Relaxed structures from a DFT study of interstitial Fe at the perfect screw dislocation in Si (Fd-3m)

They can include metastable forms and reference structures, such as a clean host or a free molecule. Learned potentials proposed many of the starting structures, and made any amorphous part.

The defect in the dipole's cell (FeSi576, net moment 2 μB), relaxed in r2SCAN:
577
Lattice="20.3435 -18.8596 1.9249 19.8426 18.8596 -1.9245 0 0 15.3992" pbc="T T T"
Si 28.879 9.83 -0.918
Si 26.638 6.73 -0.682
Si 13.282 8.967 -0.699
Si 26.648 9.08 -0.699
Si 13.278 6.611 -0.628
Si 15.502 9.771 -0.558
Si 24.411 13.012 -0.565
Si 17.761 5.873 -0.458
Si 24.425 5.925 -0.496
Si 19.972 9.037 -0.49
Si 22.192 9.844 -0.521
Si 15.502 12.129 -0.539
Si 22.189 12.203 -0.484
Si 17.721 12.933 -0.458
Si 24.432 3.568 -0.362
Si 19.978 6.681 -0.437
Si 22.224 2.761 -0.279
Si 17.789 3.519 -0.313
Si 17.703 15.288 -0.343
Si 19.915 16.103 -0.309
Si 30.856 3.687 -0.095
Si 19.857 18.455 -0.075
Si 26.665 -0.373 0.037
Si 15.735 0.362 -0.026
Si 39.071 0.385 -0.022
Si 13.571 -0.455 0.05
Si 5.601 0.444 0.073
Si 34.427 3.424 0.206
Si 28.782 0.533 0.324
Si 5.492 2.788 0.348
Si 24.638 -3.509 0.4
Si 13.503 -2.814 0.362
Si 26.858 -2.7 0.539
Si 11.318 -3.702 0.648
Si 7.723 3.511 0.601
Si 11.303 -6.021 0.729
Si 7.713 5.886 0.697
Si 29.141 -6.662 0.829
Fe 32.393 2.323 1.031
Si 9.927 6.657 1.044
Si 29.955 6.815 0.994
Si 9.925 9.022 0.962
Si 29.984 9.136 1.004
Si 9.047 -6.674 1.059
Si 31.356 -5.881 1.159
Si 31.33 -3.498 1.234
Si 12.159 9.771 1.177
Si 12.208 2.677 1.348
Si 14.409 5.843 1.343
Si 27.723 6.036 1.253
Si 25.538 9.858 1.27
Si 25.541 12.22 1.315
Si 14.364 12.956 1.344
Si 6.766 -2.661 1.379
Si 33.537 -2.694 1.441
Si 27.559 3.716 1.419
Si 16.632 6.641 1.441
Si 23.314 6.709 1.437
Si 16.627 8.997 1.38
Si 23.313 9.066 1.391
Si 18.846 9.803 1.432
Si 4.547 -3.485 1.496
Si 14.427 3.485 1.494
Si 21.097 5.901 1.499
Si 18.84 12.159 1.46
Si 21.058 12.965 1.461
Si 10.29 -0.55 1.602
Si 18.911 2.732 1.648
Si 25.435 2.792 1.627
Si 21.119 3.545 1.637
Si 21.035 15.319 1.586
Si 33.453 -0.284 1.684
Si 35.718 0.377 1.849
Si 23.322 -0.392 1.935
Si 2.203 0.417 1.889
Si 12.408 0.353 1.884
Si 18.987 0.382 1.912
Si 25.482 0.427 1.87
Si 16.781 -0.434 1.958
Si 6.684 -0.336 2.019
Si 35.593 2.714 2.14
Si 19.178 -16.123 2.153
Si 21.384 -15.306 2.187
Si 21.269 -3.548 2.212
Si 16.831 -2.786 2.188
Si 21.351 -12.952 2.322
Si 19.081 -6.709 2.338
Si 21.299 -5.902 2.348
Si 14.619 -3.589 2.292
Si 23.478 -2.733 2.26
Si 4.37 3.576 2.274
Si 16.871 -12.238 2.362
Si 23.568 -12.147 2.4
Si 16.868 -9.877 2.421
Si 23.565 -9.79 2.436
Si 19.089 -9.066 2.377
Si 14.63 -5.943 2.423
Si 14.652 -13.074 2.456
Si 25.787 -6.627 2.51
Si 10.155 -2.772 2.516
Si 31.008 3.618 2.544
Si 12.403 -9.082 2.641
Si 25.784 -8.982 2.573
Si 12.416 -6.736 2.641
Si 28.031 -3.49 2.58
Si 8.823 2.87 2.646
Si 28.023 -5.859 2.695
Si 28.778 0.586 2.842
Si 31.1 5.948 2.812
Si 8.717 0.565 2.925
Si 11.061 5.851 3.037
Si 28.864 9.887 2.979
Si 32.502 -6.734 3.081
Si 7.931 -5.859 3.055
Si 7.946 -3.492 3.159
Si 30.241 -2.757 3.196
Si 28.831 2.894 3.179
Si 11.068 3.485 3.18
Si 13.284 6.638 3.224
Si 26.63 6.748 3.225
Si 13.276 9.001 3.151
Si 26.641 9.102 3.192
Si 15.501 9.79 3.274
Si 22.189 9.837 3.329
Si 15.492 12.151 3.279
Si 24.408 13.001 3.277
Si 34.686 -3.527 3.362
Si 17.756 5.864 3.39
Si 24.415 5.941 3.374
Si 19.974 6.675 3.412
Si 19.969 9.031 3.358
Si 22.187 12.194 3.364
Si 17.716 12.941 3.384
Si 36.918 -2.774 3.508
Si 3.401 -2.719 3.475
Si 15.565 2.696 3.478
Si 17.78 3.509 3.536
Si 24.381 3.588 3.542
Si 17.696 15.297 3.495
Si 19.91 16.107 3.535
Si 22.195 2.765 3.609
Si 36.88 -0.422 3.731
Si 26.754 -0.339 3.741
Si 3.252 -0.379 3.801
Si 15.607 0.354 3.834
Si 22.281 0.412 3.849
Si 32.465 0.434 3.779
Si 39.087 0.389 3.797
Si 19.848 18.458 3.788
Si 13.382 -0.46 3.933
Si 20.094 -0.408 3.869
Si 5.416 0.437 3.888
Si 22.505 -16.093 4.083
Si 17.994 -15.337 4.078
Si 17.946 -3.574 4.129
Si 20.156 -2.76 4.109
Si 30.378 -0.534 4.112
Si 24.629 -3.491 4.246
Si 13.491 -2.803 4.212
Si 5.489 2.795 4.193
Si 34.493 3.496 4.169
Si 18.005 -12.987 4.262
Si 24.69 -12.93 4.327
Si 20.227 -12.182 4.255
Si 20.217 -9.825 4.303
Si 22.44 -9.02 4.345
Si 15.751 -6.732 4.334
Si 22.433 -6.662 4.297
Si 17.968 -5.929 4.257
Si 32.244 2.75 4.334
Si 13.518 -12.251 4.433
Si 15.75 -9.089 4.362
Si 24.656 -5.853 4.392
Si 26.848 -2.667 4.363
Si 26.912 -12.148 4.5
Si 13.532 -9.896 4.507
Si 26.911 -9.794 4.513
Si 11.259 -3.522 4.465
Si 7.669 3.686 4.484
Si 11.262 -5.895 4.569
Si 7.673 6.005 4.561
Si 29.145 -6.682 4.682
Si 29.139 -9.041 4.757
Si 29.99 6.704 4.795
Si 9.929 9.025 4.812
Si 30.004 9.056 4.829
Si 9.036 -6.625 4.945
Si 9.924 6.668 4.889
Si 31.397 -6.013 4.995
Si 31.408 -3.691 5.057
Si 27.781 5.907 5.095
Si 12.158 9.776 5.053
Si 25.517 9.887 5.132
Si 6.776 -2.696 5.203
Si 12.218 2.648 5.227
Si 27.772 3.532 5.215
Si 14.408 5.833 5.19
Si 16.625 9 5.217
Si 25.523 12.239 5.178
Si 14.386 12.902 5.205
Si 4.554 -3.502 5.335
Si 33.59 -2.787 5.314
Si 14.436 3.47 5.348
Si 16.63 6.641 5.286
Si 23.302 6.717 5.3
Si 23.302 9.073 5.251
Si 18.847 9.804 5.278
Si 18.842 12.161 5.302
Si 21.063 12.97 5.307
Si 8.697 0.532 5.446
Si 25.552 2.79 5.439
Si 21.087 5.907 5.355
Si 21.043 15.327 5.427
Si 18.891 2.734 5.507
Si 21.094 3.553 5.508
Si 33.662 -0.42 5.593
Si 6.578 -0.371 5.724
Si 18.965 0.382 5.742
Si 25.675 0.443 5.686
Si 35.835 0.367 5.711
Si 16.776 -0.438 5.764
Si 23.454 -0.376 5.777
Si 2.21 0.414 5.781
Si 12.304 0.323 5.88
Si 19.143 -16.12 5.968
Si 21.366 -15.314 6.015
Si 16.822 -2.788 6.03
Si 35.663 2.707 6.025
Si 14.613 -3.597 6.138
Si 21.284 -3.534 6.066
Si 23.499 -2.719 6.118
Si 4.371 3.574 6.116
Si 21.353 -12.959 6.167
Si 16.877 -12.213 6.213
Si 23.573 -12.156 6.248
Si 19.095 -9.053 6.229
Si 19.089 -6.697 6.191
Si 21.309 -5.89 6.2
Si 14.653 -13.012 6.314
Si 16.873 -9.856 6.273
Si 23.564 -9.8 6.283
Si 14.629 -5.951 6.264
Si 25.791 -9.017 6.415
Si 12.406 -6.732 6.443
Si 25.783 -6.654 6.353
Si 28.006 -3.501 6.399
Si 8.829 2.755 6.353
Si 12.402 -9.09 6.459
Si 28.008 -5.868 6.536
Si 10.164 -2.881 6.512
Si 31.115 3.496 6.47
Si 30.367 -0.568 6.637
Si 31.132 5.862 6.627
Si 10.269 -0.575 6.783
Si 28.884 9.827 6.808
Si 7.909 -5.841 6.933
Si 30.257 -2.879 6.902
Si 11.042 5.845 6.88
Si 32.503 -6.729 6.978
Si 11.033 3.477 7.002
Si 26.646 6.733 7.022
Si 13.282 8.964 6.997
Si 26.649 9.082 7.008
Si 7.913 -3.482 7.051
Si 28.912 2.78 7.139
Si 13.278 6.609 7.069
Si 15.505 9.76 7.127
Si 15.511 12.111 7.135
Si 24.406 13.016 7.143
Si 34.725 -3.609 7.217
Si 17.757 5.88 7.245
Si 24.433 5.929 7.212
Si 19.967 9.041 7.214
Si 22.188 9.848 7.187
Si 22.183 12.207 7.22
Si 17.724 12.926 7.234
Si 3.418 -2.72 7.316
Si 15.576 2.705 7.342
Si 19.976 6.685 7.27
Si 17.711 15.281 7.346
Si 36.932 -2.792 7.364
Si 22.238 2.766 7.439
Si 17.782 3.524 7.399
Si 24.451 3.574 7.363
Si 19.921 16.099 7.383
Si 32.414 0.329 7.492
Si 36.901 -0.443 7.611
Si 19.868 18.45 7.615
Si 3.382 -0.377 7.659
Si 20.079 -0.405 7.697
Si 26.667 -0.368 7.722
Si 15.734 0.363 7.677
Si 22.286 0.412 7.655
Si 39.087 0.382 7.662
Si 13.571 -0.455 7.753
Si 5.606 0.44 7.77
Si 22.505 -16.091 7.919
Si 18.038 -15.338 7.935
Si 17.94 -3.567 7.976
Si 20.151 -2.756 7.954
Si 28.788 0.542 7.986
Si 5.495 2.784 8.039
Si 34.541 3.47 8.029
Si 18.012 -12.985 8.107
Si 20.231 -12.18 8.1
Si 22.435 -6.665 8.146
Si 17.963 -5.924 8.107
Si 24.642 -3.506 8.096
Si 13.503 -2.814 8.064
Si 24.693 -12.931 8.183
Si 20.221 -9.825 8.15
Si 15.749 -9.085 8.217
Si 22.442 -9.021 8.193
Si 15.744 -6.728 8.187
Si 24.658 -5.864 8.238
Si 26.864 -2.697 8.234
Si 32.325 2.637 8.229
Si 13.522 -12.232 8.294
Si 7.724 3.508 8.296
Si 26.906 -12.13 8.397
Si 13.521 -9.868 8.36
Si 26.907 -9.78 8.389
Si 11.305 -6.022 8.432
Si 11.318 -3.703 8.351
Si 7.711 5.882 8.395
Si 29.141 -6.675 8.526
Si 29.142 -9.038 8.608
Si 30.026 6.652 8.643
Si 9.925 6.65 8.744
Si 9.922 9.013 8.662
Si 30.026 9.017 8.676
Si 9.051 -6.675 8.78
Si 31.359 -5.912 8.858
Si 31.36 -3.54 8.936
Si 27.766 6.005 8.932
Si 12.158 9.755 8.878
Si 12.202 2.677 9.05
Si 27.784 3.687 9.04
Si 14.405 5.845 9.045
Si 25.543 9.853 8.977
Si 25.541 12.217 9.02
Si 14.392 12.869 9.048
Si 33.613 -2.866 9.143
Si 6.762 -2.661 9.09
Si 16.627 6.647 9.143
Si 23.322 6.707 9.144
Si 16.62 9.004 9.083
Si 23.315 9.066 9.096
Si 18.841 9.806 9.134
Si 4.542 -3.482 9.201
Si 14.419 3.487 9.197
Si 21.103 5.903 9.203
Si 18.835 12.161 9.163
Si 21.052 12.969 9.165
Si 10.286 -0.55 9.305
Si 25.589 2.794 9.288
Si 21.131 3.546 9.349
Si 21.028 15.322 9.29
Si 33.548 -0.541 9.363
Si 18.917 2.735 9.355
Si 35.75 0.337 9.536
Si 23.342 -0.382 9.634
Si 2.212 0.415 9.583
Si 12.405 0.352 9.585
Si 18.987 0.384 9.615
Si 25.51 0.433 9.566
Si 16.781 -0.434 9.661
Si 6.68 -0.336 9.725
Si 19.208 -16.124 9.803
Si 35.789 2.692 9.818
Si 21.405 -15.303 9.856
Si 21.277 -3.542 9.911
Si 16.83 -2.787 9.889
Si 21.353 -12.95 10.016
Si 19.086 -6.703 10.037
Si 21.305 -5.896 10.047
Si 14.618 -3.593 9.994
Si 23.488 -2.726 9.958
Si 4.375 3.575 9.965
Si 16.884 -12.223 10.063
Si 23.57 -12.147 10.096
Si 16.874 -9.865 10.122
Si 23.566 -9.79 10.133
Si 19.096 -9.059 10.077
Si 14.63 -5.949 10.125
Si 14.661 -13.03 10.161
Si 25.788 -6.63 10.208
Si 10.153 -2.774 10.217
Si 12.414 -9.097 10.34
Si 25.785 -8.985 10.271
Si 12.415 -6.747 10.342
Si 28.039 -3.5 10.27
Si 8.815 2.869 10.348
Si 28.025 -5.868 10.39
Si 31.201 3.453 10.358
Si 28.812 0.558 10.503
Si 31.174 5.82 10.502
Si 8.713 0.564 10.629
Si 11.057 5.85 10.739
Si 28.903 9.801 10.663
Si 32.505 -6.756 10.785
Si 7.934 -5.869 10.769
Si 7.946 -3.498 10.868
Si 30.256 -2.787 10.881
Si 28.95 2.849 10.886
Si 11.06 3.483 10.881
Si 13.281 6.636 10.928
Si 26.667 6.715 10.914
Si 13.274 8.998 10.858
Si 26.662 9.071 10.882
Si 15.5 9.781 10.993
Si 22.187 9.839 11.029
Si 15.494 12.137 11.013
Si 24.405 13.002 10.977
Si 34.742 -3.652 11.062
Si 17.752 5.868 11.091
Si 24.444 5.927 11.068
Si 19.972 6.676 11.111
Si 19.966 9.033 11.059
Si 22.183 12.196 11.065
Si 17.715 12.936 11.094
Si 36.938 -2.804 11.208
Si 3.394 -2.716 11.179
Si 15.56 2.696 11.177
Si 17.775 3.511 11.234
Si 24.479 3.572 11.213
Si 17.696 15.291 11.211
Si 19.907 16.106 11.247
Si 22.26 2.765 11.295
Si 36.908 -0.45 11.424
Si 26.783 -0.344 11.433
Si 32.604 0.186 11.389
Si 3.246 -0.376 11.506
Si 15.604 0.353 11.534
Si 22.296 0.414 11.548
Si 39.109 0.374 11.493
Si 19.842 18.456 11.502
Si 13.379 -0.463 11.633
Si 20.104 -0.404 11.567
Si 5.41 0.44 11.591
Si 22.515 -16.095 11.766
Si 18.127 -15.341 11.757
Si 17.951 -3.573 11.828
Si 20.162 -2.757 11.807
Si 30.417 -0.562 11.762
Si 34.762 3.488 11.792
Si 24.635 -3.49 11.941
Si 13.488 -2.808 11.912
Si 32.675 2.482 11.865
Si 5.477 2.798 11.897
Si 18.018 -12.99 11.961
Si 24.689 -12.932 12.024
Si 20.235 -12.178 11.955
Si 20.223 -9.822 12.003
Si 22.444 -9.018 12.045
Si 15.754 -6.733 12.036
Si 22.437 -6.66 11.996
Si 17.971 -5.928 11.958
Si 13.547 -12.251 12.146
Si 15.758 -9.09 12.068
Si 24.659 -5.853 12.09
Si 26.856 -2.674 12.053
Si 26.911 -12.152 12.198
Si 13.539 -9.897 12.216
Si 26.908 -9.799 12.212
Si 11.257 -3.531 12.163
Si 7.661 3.686 12.187
Si 11.264 -5.907 12.267
Si 7.67 6.005 12.262
Si 29.139 -6.693 12.381
Si 29.136 -9.049 12.457
Si 30.039 6.579 12.531
Si 9.927 9.027 12.515
Si 30.031 8.969 12.535
Si 9.054 -6.684 12.634
Si 9.922 6.668 12.591
Si 31.391 -6.033 12.696
Si 31.403 -3.717 12.757
Si 27.799 5.882 12.804
Si 12.155 9.778 12.759
Si 25.526 9.875 12.817
Si 6.771 -2.691 12.902
Si 12.214 2.648 12.926
Si 27.859 3.517 12.936
Si 14.407 5.832 12.892
Si 16.624 8.999 12.932
Si 23.309 9.066 12.941
Si 25.528 12.228 12.867
Si 14.377 12.912 12.94
Si 4.55 -3.501 13.036
Si 33.63 -2.929 12.987
Si 14.432 3.469 13.048
Si 21.093 5.904 13.046
Si 16.629 6.64 12.992
Si 23.31 6.709 12.985
Si 18.846 9.804 12.982
Si 18.841 12.161 13.011
Si 21.062 12.971 13.011
Si 8.694 0.533 13.149
Si 25.614 2.78 13.145
Si 21.041 15.328 13.135
Si 33.744 -0.615 13.24
Si 18.902 2.732 13.191
Si 21.111 3.549 13.18
Si 6.573 -0.367 13.426
Si 35.856 0.341 13.396
Si 18.966 0.38 13.437
Si 25.699 0.433 13.386
Si 16.777 -0.439 13.461
Si 23.468 -0.376 13.475
Si 2.204 0.415 13.489
Si 12.302 0.323 13.578
Si 19.212 -16.134 13.668
Si 21.409 -15.316 13.715
Si 16.822 -2.79 13.728
Si 35.773 2.695 13.726
Si 14.612 -3.601 13.838
Si 21.289 -3.533 13.765
Si 23.506 -2.719 13.816
Si 4.365 3.576 13.829
Si 21.359 -12.961 13.867
Si 16.889 -12.218 13.922
Si 23.575 -12.156 13.948
Si 19.1 -9.053 13.93
Si 19.092 -6.697 13.891
Si 21.312 -5.889 13.899
Si 14.67 -13.034 14.023
Si 16.88 -9.86 13.977
Si 23.564 -9.801 13.984
Si 14.627 -5.957 13.965
Si 25.789 -9.02 14.115
Si 12.403 -6.741 14.144
Si 25.778 -6.66 14.053
Si 27.987 -3.514 14.094
Si 8.825 2.756 14.055
Si 12.402 -9.101 14.162
Si 28 -5.877 14.235
Si 10.164 -2.883 14.208
Si 32.48 2.492 14.192
Si 30.305 -0.588 14.276
Si 10.268 -0.578 14.481
Si 31.107 5.903 14.513
Si 7.914 -5.856 14.609
Si 30.227 -2.887 14.585
Si 11.042 5.846 14.581
Si 32.497 -6.726 14.687
Si 7.915 -3.492 14.736
Si 11.032 3.478 14.703
Si 34.705 -3.59 14.969
Si 3.416 -2.719 15.019
Si 32.403 0.238 14.955
Si 15.58 2.704 15.035
Si 28.729 2.807 15.032
Si 36.92 -2.789 15.079
Si 36.883 -0.439 15.327
Si 22.284 0.408 15.348
Si 3.378 -0.375 15.365
Si 20.078 -0.409 15.391
Si 22.5 -16.091 15.642
Si 18.116 -15.346 15.632
Si 17.939 -3.571 15.674
Si 20.151 -2.759 15.652
Si 18.023 -12.995 15.813
Si 20.236 -12.181 15.802
Si 22.434 -6.666 15.847
Si 17.961 -5.927 15.806
Si 24.692 -12.928 15.886
Si 20.224 -9.826 15.852
Si 15.745 -9.092 15.918
Si 22.443 -9.022 15.894
Si 15.741 -6.733 15.887
Si 24.655 -5.867 15.939
Si 13.511 -12.251 16.018
Si 26.907 -12.127 16.098
Si 13.515 -9.879 16.062
Si 26.908 -9.776 16.091
Si 29.144 -9.028 16.309
